Relaxed structures: Ir(111) on ZrO2(101) (tetragonal zirconia structure)

The metal film is strained to fit the substrate, and the learned potential PET-MAD placed it. DFT then relaxed the substrate's upper half and the film's two nearest planes, with the rest of the film rigid.

The substrate's slab alone (24 O and 12 Zr atoms), relaxed in r2SCAN+rVV10:
36
Lattice="0 -7.187 0 6.3211 -3.5935 0 0 0 27.3921" pbc="T T F"
O 5.3 -8.796 5.5
O 5.3 -5.202 5.5
O 1.806 -7.143 5.751
O 1.806 -3.549 5.751
Zr 0.832 -5.314 6.36
Zr 0.832 -1.721 6.36
Zr 4.074 -7.261 6.455
Zr 4.074 -3.667 6.455
O 3.239 -8.99 7.049
O 3.239 -5.397 7.049
O 5.955 -7.078 7.276
O 5.955 -3.484 7.276
O 1.065 -5.293 8.438
O 1.065 -1.7 8.438
O 3.822 -7.187 8.737
O 3.822 -3.594 8.737
Zr 6.129 -7.187 9.327
Zr 2.968 -5.39 9.327
Zr 6.129 -3.594 9.327
Zr 2.968 -1.797 9.327
O 5.237 -8.98 9.935
O 5.237 -5.387 9.935
O 1.702 -7.09 10.213
O 1.702 -3.496 10.213
O 3.123 -8.877 11.379
O 3.123 -5.284 11.379
O 5.86 -7.188 11.605
O 5.86 -3.595 11.605
Zr 5.006 -9.043 12.194
Zr 5.006 -5.45 12.194
Zr 1.926 -7.122 12.296
Zr 1.926 -3.528 12.296
O 0.958 -5.35 12.909
O 0.958 -1.756 12.909
O 3.789 -7.02 13.143
O 3.789 -3.426 13.143

The strained film alone (28 Ir atoms), relaxed in r2SCAN+rVV10:
28
Lattice="0 -7.187 0 6.3211 -3.5935 0 0 0 27.3921" pbc="T T F"
Ir 4.126 -7.59 15.447
Ir 1.417 -7.076 15.447
Ir 5.932 -5.536 15.447
Ir 3.223 -5.023 15.447
Ir 0.514 -4.51 15.447
Ir 5.029 -2.97 15.447
Ir 2.32 -2.456 15.447
Ir 3.819 -9.135 17.611
Ir 5.625 -7.082 17.611
Ir 2.916 -6.569 17.611
Ir 0.207 -6.055 17.611
Ir 4.722 -4.515 17.611
Ir 2.013 -4.002 17.611
Ir 1.11 -1.435 17.611
Ir 5.317 -8.627 19.78
Ir 2.608 -8.114 19.78
Ir 4.414 -6.061 19.78
Ir 1.705 -5.547 19.78
Ir 6.22 -4.007 19.78
Ir 3.511 -3.494 19.78
Ir 0.802 -2.981 19.78
Ir 4.113 -7.601 21.994
Ir 1.404 -7.087 21.994
Ir 5.919 -5.547 21.994
Ir 3.21 -5.034 21.994
Ir 0.501 -4.521 21.994
Ir 5.016 -2.981 21.994
Ir 2.307 -2.467 21.994
